Relaxed crystal structures

TmAgO2 (R-3m), relaxed in r2SCAN:
{"group": "R-3m", "cell": {"a": 3.416, "c": 18.61}, "sites": [["Ag", "3a", 0, 0, 0], ["Tm", "3b", 0, 0, 0.5], ["O", "6c", 0, 0, 0.1109]]}

TmAuO2 (P63/mmc), relaxed in r2SCAN:
{"group": "P6_3/mmc", "cell": {"a": 3.463, "c": 12.079}, "sites": [["Tm", "2a", 0, 0, 0], ["Au", "2c", "1/3", "2/3", 0.25], ["O", "4f", "1/3", "2/3", 0.0822]]}

TmBO3 (Cmcm), relaxed in r2SCAN:
{"group": "Cmcm", "cell": {"a": 11.159, "b": 6.434, "c": 8.712}, "sites": [["Tm", "4b", 0, 0.5, 0], ["Tm", "8e", 0.1702, 0, 0], ["B", "8g", 0.1218, 0.2877, 0.25], ["B", "4c", 0, 0.9218, 0.25], ["O", "16h", 0.1764, 0.3426, 0.1064], ["O", "8f", 0, 0.8135, 0.1041], ["O", "8g", 0.1103, 0.055, 0.25], ["O", "4c", 0, 0.3858, 0.25]]}

TmAlO3 (P63/mmc), relaxed in PBEsol:
{"group": "P6_3/mmc", "cell": {"a": 3.389, "c": 11.344}, "sites": [["Tm", "2a", 0, 0, 0], ["Al", "2c", "1/3", "2/3", 0.25], ["O", "2b", 0, 0, 0.25], ["O", "4f", "1/3", "2/3", 0.0899]]}

TmGaO3 (P-3c1), relaxed in r2SCAN:
{"group": "P-3c1", "cell": {"a": 5.955, "c": 11.568}, "sites": [["Tm", "2b", 0, 0, 0], ["Tm", "4d", "1/3", "2/3", 0.0221], ["Ga", "6f", 0.3322, 0, 0.25], ["O", "2a", 0, 0, 0.25], ["O", "4d", "1/3", "2/3", 0.2276], ["O", "12g", 0.3481, 0.0289, 0.087]]}

TmAlO3 (P63/mmc), relaxed in r2SCAN:
{"group": "P6_3/mmc", "cell": {"a": 3.39, "c": 11.365}, "sites": [["Tm", "2a", 0, 0, 0], ["Al", "2c", "1/3", "2/3", 0.25], ["O", "2b", 0, 0, 0.25], ["O", "4f", "1/3", "2/3", 0.0905]]}
